Relaxed structures from a DFT study of an N vacancy near the interface of Si3N4 on the polar faces of Al0.25Ga0.75N

They can include metastable forms and reference structures, such as a clean host or a free molecule. Learned potentials proposed many of the starting structures, and made any amorphous part.

A periodic cell (Al40Ga110H42N291Si100, charge +2, net moment 1 μB), relaxed in HSE06:
583
Lattice="11.0371 11.4701 0 -11.9201 11.4701 0 -0.3003 -0.2072 23.7841" pbc="T T T"
H -4.176 10.31 0.009
H 7.226 10.349 0.114
N 9.754 12.642 0.44
N 0.038 6.629 0.518
N -1.706 12.665 0.466
N -0.383 18.087 0.537
N 6.33 13.143 0.562
N -2.344 4.355 0.653
N -2.738 15.872 0.686
N 5.63 16.419 0.729
N 0.751 3.521 0.823
N 2.159 8.929 0.819
N -0.902 9.677 0.82
N -7.17 11.067 0.767
N -4.924 13.447 0.799
N -8.089 14.182 0.832
N 3.369 14.189 0.822
N -5.825 16.495 0.774
N 1.698 20.36 0.843
N -1.327 21.127 0.837
N 3.11 5.814 0.946
N -3.176 7.346 0.899
N -6.225 8.015 0.905
N 5.271 8.058 0.916
N 4.461 11.201 0.921
N -10.283 11.878 0.948
N 0.309 14.993 0.852
N 2.66 17.263 0.94
N -3.59 18.815 0.932
N -4.001 10.41 0.997
N 1.226 11.891 0.976
N 7.524 10.386 1.08
Ga 8.277 13.882 1.12
Ga -3.171 13.957 1.247
Al 0.419 1.678 1.348
Ga -1.338 7.854 1.322
Al -2.22 10.964 1.312
Ga -0.532 4.86 1.377
Ga -3.662 5.55 1.418
Ga 1.803 7.066 1.355
Ga 3.938 9.389 1.437
Al 0.853 10.193 1.422
Al 9.301 10.93 1.35
Ga -5.375 11.738 1.418
Ga -8.554 12.358 1.434
Al -0.026 13.141 1.365
Ga 5.199 14.595 1.369
Ga -6.23 14.654 1.403
Ga -0.969 16.336 1.412
Al 4.317 17.717 1.448
Ga 1.359 18.516 1.38
Ga -1.755 19.307 1.351
Al 0.421 21.649 1.427
Ga 2.588 4.103 1.452
Al 4.769 6.273 1.461
Ga -4.484 8.62 1.532
Ga -7.563 9.318 1.492
Ga 2.936 12.365 1.487
Ga 2.119 15.573 1.476
Ga -4.08 17.019 1.461
Ga 7.024 8.587 1.581
Ga 6.196 11.616 1.764
N 8.289 13.938 3.139
N -2.247 10.931 3.228
N 0.346 1.752 3.258
N -0.528 4.832 3.285
N -3.662 5.529 3.336
N -1.378 7.833 3.278
N 0.867 10.072 3.328
N 9.246 10.915 3.259
N -0.08 13.22 3.278
N -3.125 13.978 3.253
N 5.241 14.745 3.31
N -0.952 16.309 3.32
N -1.808 19.299 3.306
N 0.433 21.539 3.331
N 2.573 4.054 3.395
N 4.83 6.33 3.375
N 1.734 7.111 3.352
N -4.526 8.601 3.438
N -7.572 9.31 3.414
N 3.912 9.332 3.389
N -5.391 11.668 3.364
N -8.428 12.42 3.378
N 3.059 12.422 3.421
N -6.258 14.788 3.357
N 2.141 15.517 3.413
N -4.09 17.006 3.379
N 4.387 17.778 3.362
N 1.3 18.572 3.371
N 6.964 8.599 3.481
N 6.134 11.66 3.591
Ga -2.289 4.262 3.901
Al 3.042 5.828 3.917
Ga -0.929 9.64 3.925
Ga -10.232 11.912 3.918
Ga 1.239 11.91 3.934
Ga -1.822 12.704 3.944
Ga 9.649 12.702 3.924
Ga -4.921 13.476 3.929
Al 2.602 17.293 3.934
Ga 0.803 3.517 3.955
Ga -0.034 6.601 3.975
Ga -3.147 7.33 3.963
Al -6.256 8.067 4.006
Al 5.215 8.078 4.022
Al 2.149 8.851 3.985
Ga -4.023 10.427 3.962
Ga -7.131 11.138 4.031
Ga 6.565 13.499 4.017
Ga -8.017 14.221 3.986
Ga 3.461 14.218 4.008
Ga 0.361 14.981 3.979
Ga -2.714 15.743 3.964
Al -5.832 16.52 3.983
Al 5.647 16.507 3.955
Ga -0.465 18.066 4.007
Ga -3.575 18.787 4.004
Al 1.71 20.315 4
Ga -1.345 21.098 3.952
Ga 7.517 10.378 4.071
Ga 4.32 11.122 4.094
N 3 5.839 5.841
N 5.662 16.494 5.838
N -1.39 1.225 5.877
N 0.775 3.538 5.905
N -2.23 4.276 5.857
N -0.031 6.55 5.923
N -3.143 7.345 5.896
N -6.284 8.119 5.883
N 5.193 8.129 5.901
N -9.311 8.845 5.897
N 2.172 8.847 5.891
N -0.941 9.644 5.875
N -4.055 10.447 5.912
N -10.228 11.926 5.887
N 1.254 11.926 5.902
N -1.822 12.691 5.895
N -4.932 13.424 5.899
N 6.551 13.435 5.948
N -8.026 14.217 5.925
N 3.461 14.217 5.94
N 0.335 15.008 5.928
N -2.667 15.763 5.91
N -5.813 16.51 5.865
N 2.558 17.307 5.852
N -3.579 18.82 5.933
N -1.376 21.113 5.896
N 7.442 10.433 5.989
N -7.11 11.124 5.978
N 4.364 11.12 6.025
N -0.47 18.023 5.951
Ga 0.385 1.735 6.55
Ga -2.704 2.496 6.536
Ga 2.569 4.048 6.517
Al -0.499 4.794 6.502
Ga -3.604 5.544 6.477
Ga -6.701 6.314 6.51
Ga 4.772 6.315 6.521
Al 1.722 7.088 6.483
Ga -1.365 7.865 6.521
Ga -4.5 8.636 6.494
Ga 6.976 8.619 6.542
Al -7.58 9.359 6.518
Al 3.893 9.352 6.548
Ga 0.833 10.138 6.549
Ga -2.267 10.909 6.54
Al -5.372 11.678 6.527
Ga -3.159 13.961 6.518
Ga -6.253 14.724 6.535
Ga 2.126 15.518 6.532
Al -0.937 16.266 6.534
Ga -4.047 17.017 6.513
Al 1.282 18.561 6.499
Ga -10.638 10.141 6.556
Ga 9.232 10.912 6.573
Al 6.11 11.671 6.559
Ga -8.466 12.431 6.561
Ga 3.006 12.431 6.587
Ga -0.06 13.2 6.567
Ga 5.222 14.731 6.563
Ga -1.803 19.336 6.554
N -0.493 4.785 8.399
N -3.652 5.545 8.412
N 1.725 7.091 8.372
N -4.533 8.622 8.435
N -7.558 9.327 8.406
N 3.923 9.323 8.433
N -5.385 11.684 8.429
N -0.932 16.26 8.428
N -4.096 17.022 8.446
N 1.281 18.564 8.385
N 0.415 1.698 8.52
N -2.719 2.496 8.467
N 2.609 4.006 8.476
N -6.652 6.311 8.466
N 4.825 6.314 8.48
N -1.375 7.906 8.46
N 6.945 8.618 8.477
N -10.632 10.188 8.525
N 0.846 10.188 8.521
N -2.268 10.912 8.489
N 9.218 10.913 8.515
N 6.096 11.682 8.457
N -8.499 12.47 8.521
N 2.981 12.469 8.544
N -0.026 13.167 8.535
N -3.165 13.97 8.458
N -6.291 14.753 8.492
N 5.187 14.75 8.507
N 2.167 15.474 8.487
N -1.817 19.378 8.491
Ga -2.279 4.31 9.024
Al -5.371 5.033 9.046
Ga -0.041 6.597 9.011
Ga -3.166 7.355 9
Al -6.257 8.091 9.015
Al 5.222 8.082 9.05
Ga -2.725 15.778 9.038
Ga -0.482 18.071 9.039
Ga -3.606 18.823 9.04
Ga -1.384 1.233 9.123
Ga 0.842 3.514 9.123
Ga 3.02 5.811 9.09
Ga 2.15 8.85 9.11
Ga -9.323 8.855 9.112
Ga -4.054 10.406 9.076
Ga 7.43 10.404 9.102
Ga -7.17 11.133 9.058
Ga 4.311 11.129 9.083
Ga -1.837 12.702 9.111
Ga -4.943 13.466 9.091
Ga 6.539 13.464 9.107
Al -8.025 14.227 9.101
Al 3.451 14.227 9.116
Ga 0.395 14.984 9.134
Al -5.817 16.501 9.061
Ga 2.577 17.285 9.086
Ga -0.923 9.689 9.182
Al -10.202 11.923 9.167
Al 1.273 11.92 9.177
Ga -1.355 21.158 9.207
N -2.287 4.312 10.943
N -5.353 5.004 10.934
N -0.021 6.639 10.935
N -3.141 7.379 10.908
N -6.273 8.093 10.9
N 5.213 8.085 10.935
N -3.582 18.855 10.949
N 2.965 5.842 11.037
N -4.054 10.412 11.038
N -7.219 11.049 10.998
N 4.267 11.048 11.027
N -8.022 14.237 11.002
N 3.455 14.239 11.015
N -2.734 15.79 10.961
N -5.797 16.473 10.956
N 2.515 17.315 11.03
N -0.468 18.115 10.963
N -1.41 1.293 11.063
N 0.819 3.497 11.12
N -9.306 8.807 11.079
N 2.176 8.803 11.072
N 7.432 10.412 11.065
N -10.236 11.924 11.09
N 1.248 11.926 11.107
N -1.858 12.768 11.054
N 6.591 13.448 11.078
N -4.889 13.451 11.061
N 0.368 14.97 11.128
N -0.925 9.755 11.201
N -1.364 21.223 11.225
Ga -0.512 4.863 11.513
Ga -6.7 6.283 11.526
Ga -4.5 8.597 11.546
Ga -0.963 16.338 11.533
Al -2.693 2.579 11.573
Ga -3.62 5.62 11.567
Ga 4.779 6.274 11.571
Ga -1.386 7.898 11.587
Ga 6.981 8.6 11.588
Al -7.558 9.269 11.594
Al 3.92 9.261 11.607
Ga -5.461 11.637 11.586
Ga 6.027 11.631 11.617
Al -0.097 13.183 11.649
Al -3.144 14.054 11.577
Ga -6.257 14.699 11.631
Ga 5.226 14.709 11.624
Ga -4.068 17.094 11.599
Ga -1.829 19.372 11.628
Al 0.356 1.712 11.65
Al 1.665 7.069 11.664
Ga -2.356 11.027 11.746
Ga -8.446 12.439 11.701
Ga 3.038 12.441 11.71
Al 1.221 18.544 11.68
Ga 2.603 4.06 11.784
Ga 9.132 11.026 11.763
Ga 2.146 15.535 11.77
Ga -10.537 10.121 11.868
Ga 0.938 10.11 11.857
H 0.243 1.518 13.231
H -0.223 13.006 13.229
H -8.207 12.601 13.287
H 3.35 12.622 13.305
N -2.53 2.947 13.375
N -0.687 5.194 13.436
N -6.482 6.128 13.417
N -4.512 8.279 13.432
N -5.84 11.496 13.419
N -3.008 14.436 13.382
N -3.414 5.761 13.479
N 5.014 6.121 13.472
N 1.384 7.151 13.535
N -1.501 7.804 13.478
N 6.973 8.317 13.489
N 5.658 11.479 13.459
N -1.142 16.678 13.462
N -3.859 17.262 13.519
N -1.945 19.298 13.528
N -7.437 8.699 13.551
N 4.051 8.691 13.56
N 2.473 15.775 13.65
N 0.934 18.629 13.556
N 2.952 4.294 13.664
N -6.355 14.618 13.734
N 5.115 14.638 13.734
N -9.914 9.838 13.819
N 1.583 9.827 13.795
N -2.92 11.486 13.793
N 8.565 11.481 13.84
H -0.022 4.533 13.861
Si -2.33 4.568 13.914
H -7.233 9.634 13.937
H 4.243 9.629 13.943
H -5.382 14.862 13.945
H 6.081 14.906 13.949
H -0.477 16.015 13.881
Si -2.789 16.05 13.938
Si -3.101 7.405 13.982
Si -6.005 7.629 14.023
Si -3.542 18.901 14.042
Si -0.224 6.833 14.09
Si 5.483 7.634 14.059
Si -0.672 18.315 14.126
Si -7.367 16.136 14.222
Si 4.071 16.169 14.172
H 0.464 2.665 14.301
Si 2.378 8.333 14.305
H -2.175 10.998 14.342
H -0.004 14.149 14.292
Si 1.928 19.822 14.314
H 9.315 10.995 14.383
Si -6.328 12.827 14.444
Si 5.15 12.84 14.43
Si -4.538 11.199 14.479
Si 6.95 11.216 14.543
Si -3.103 13.205 14.551
Si 8.403 13.207 14.56
N 0.561 3.403 15.009
N 0.105 14.869 15.017
Si 2.181 3.923 15.132
Si -10.587 10.614 15.112
Si 0.891 10.611 15.072
N -4.676 12.862 15.146
Si 1.72 15.394 15.124
N 6.814 12.897 15.156
N 1.085 12.287 15.339
N -10.398 12.286 15.389
N -0.813 10.674 15.475
N -1.254 22.135 15.531
N -2.28 4.321 15.583
N -2.73 15.799 15.606
N -5.809 7.657 15.736
N -3.04 7.84 15.685
N -1.839 13.323 15.741
N -8.547 14.232 15.716
N 2.932 14.23 15.687
N -1.385 1.849 15.774
N -0.39 6.775 15.836
N 5.683 7.712 15.774
N -4.906 10.18 15.775
N -7.275 11.951 15.764
N 4.217 12.002 15.793
N -3.48 19.353 15.765
N 6.597 10.274 15.923
N 4.201 16.386 15.894
N -0.841 18.254 15.883
Si -0.862 3.47 16.011
N -8.691 8.038 16.01
N 2.807 8.012 16.001
Si -1.32 14.936 16.022
N -7.214 16.33 15.956
Si -0.1 0.819 16.136
Si -0.551 12.294 16.079
Si -8.897 12.669 16.144
Si 2.57 12.666 16.105
H -2.437 5.115 16.186
H -2.889 16.591 16.212
N 1.956 5.258 16.275
Si -4.46 8.588 16.269
Si 7.015 8.64 16.34
N 1.492 16.693 16.31
Si -1.68 7.582 16.69
Si -7.121 7.927 16.735
N 1.259 10.01 16.696
H 6.166 13.719 16.672
Si 4.146 14.886 16.714
Si 4.364 7.947 16.77
N -10.212 10.025 16.751
Si -6.229 10.869 16.759
Si 5.169 10.898 16.816
Si -7.38 14.835 16.844
Si -2.12 19.052 16.77
H -5.515 13.528 16.92
Si 0.482 5.748 16.99
Si 0.031 17.214 17.022
Si 3.454 5.421 17.076
Si -0.383 10.213 17.1
Si 2.987 16.856 17.085
Si -0.824 21.676 17.147
Si 2.457 9.127 17.405
Si -8.981 9.166 17.437
N -7.251 9.574 17.368
N 4.18 9.597 17.368
N 5.494 14.108 17.357
N -0.422 4.217 17.457
N -0.865 15.675 17.474
N -6.229 13.845 17.581
H -4.671 6.065 17.655
N -1.223 8.924 17.697
N -0.584 11.809 17.798
N -9.331 12.847 17.788
N 2.143 12.763 17.759
H -5.101 17.557 17.753
N -1.645 20.398 17.794
N -0.166 0.315 17.862
N -2.07 6.453 17.905
N 4.102 6.719 17.999
N -4.415 8.767 17.99
N -5.108 11.594 18.009
N -2.504 17.898 17.974
N 3.612 18.168 17.959
N 3.517 4.028 18.076
N 6.979 8.834 18.076
H 1.414 12.13 18.062
N 3.172 15.413 18.059
H -9.889 12.112 18.195
H -2.607 2.16 18.293
N 6.079 11.646 18.27
N 0.584 6.72 18.421
H -3.106 13.598 18.402
N 0.168 18.217 18.448
Si -3.538 6.036 18.594
Si -4.14 10.373 18.703
Si -3.966 17.46 18.688
Si 7.238 10.426 18.815
Si 5.534 13.214 18.809
Si 2.389 14.092 18.766
Si -9.233 14.22 18.794
Si -1.414 3.912 18.896
Si -1.853 15.349 18.912
N -1.846 2.226 18.964
Si -6.024 12.753 18.999
N -2.261 13.669 18.963
N 2.077 8.763 19.087
N -3.102 4.492 19.181
Si -0.922 6.524 19.209
N -9.378 8.855 19.182
Si -1.541 12.14 19.241
N -3.544 15.902 19.237
Si -1.133 0.703 19.264
N -2.536 10.691 19.289
N 8.897 10.704 19.334
Si -1.323 17.957 19.255
Si -1.414 9.31 19.376
Si -1.843 20.777 19.48
Si -4.987 8.136 19.554
Si 6.511 8.097 19.616
Si 4.267 6.231 19.718
N 3.822 13.426 19.691
Si 3.832 17.778 19.675
N 1.31 3.05 19.814
Si 1.583 7.256 19.752
N -6.946 11.409 19.806
Si 1.166 18.751 19.784
N -0.555 4.989 19.932
N 1.165 14.5 19.919
N -0.915 16.397 19.932
N -8.104 13.767 19.984
N 4.98 16.373 20.034
N 2.551 5.856 20.124
N -3.996 6.852 20.077
N -1.601 7.807 20.132
N -6.586 7.93 20.126
N -0.035 9.999 20.104
N -6.483 16.362 20.053
N 2.142 17.348 20.123
N -4.382 18.346 20.137
N -4.848 9.762 20.154
N -5.516 13.939 20.231
N 6.114 14.058 20.201
N -1.993 19.243 20.177
Si -4.342 4.224 20.299
N 4.94 7.843 20.321
N 6.612 9.74 20.288
Si 1.753 10.037 20.304
Si -4.801 15.499 20.315
Si -9.775 10.073 20.416
N 3.714 10.45 20.363
N -9.785 11.797 20.351
N 1.716 11.836 20.439
N -0.497 21.386 20.42
Si 1.123 4.669 20.458
Si 0.785 16.132 20.477
Si -6.7 9.755 20.645
Si -7.014 14.82 20.627
Si 4.531 14.786 20.578
Si 3.362 12.022 20.733
Si -8.151 12.2 20.653
H -0.373 10.685 20.779
Si 1.143 1.623 20.882
Si 4.957 9.539 20.925
Si 0.702 13.072 20.939
H -0.839 22.201 20.939
N -0.479 0.974 20.967
N -0.927 12.452 20.974
Si -2.79 7.394 21.293
H 0.164 8.248 21.314
Si -3.172 18.854 21.343
N 0.668 7.366 21.364
N 0.272 18.832 21.402
H -0.286 19.684 21.355
N -8.347 9.896 21.51
H 7.271 12.428 21.557
Si -4.221 10.099 21.753
Si 7.398 10.149 21.825
N 7.995 11.813 21.938
N -4.151 4.385 22.042
N -3.536 11.747 22.009
N -4.56 15.784 22.048
N 0.774 4.844 22.172
N -1.943 6.04 22.198
N -3.295 8.742 22.163
N 8.291 8.782 22.197
N -5.95 10.155 22.244
N 4.019 15.088 22.186
N 0.376 16.289 22.188
N -2.347 17.495 22.215
Si -1.619 1.291 22.346
H -4.342 12.302 22.314
N -7.858 12.408 22.331
N 3.753 12.472 22.337
N -7.401 15.106 22.279
N 1.67 2.307 22.383
N -1.368 3.055 22.373
H -6.108 6.144 22.401
H 5.481 6.13 22.406
N 5.675 10.346 22.404
Si -2.099 12.728 22.367
N 1.216 13.744 22.445
N -1.798 14.513 22.394
Si -0.175 6.251 22.472
Si -0.575 17.697 22.501
Si -2.525 4.426 22.677
Si -2.952 15.872 22.701
Si -7.43 10.826 22.802
Si -6.147 16.209 22.805
Si 5.277 16.229 22.759
Si 0.385 3.367 22.885
Si -8.496 13.88 22.897
Si 2.928 13.903 22.899
Si -0.076 14.827 22.916
Si 4.914 11.657 23.278
H 1.874 8.734 23.58
H -1.241 9.46 23.582
H 1.463 20.142 23.607
H -1.679 20.903 23.6
H -3.527 7.311 23.675
H 5.03 7.849 23.683
H -6.502 7.87 23.671
H -3.948 18.753 23.709
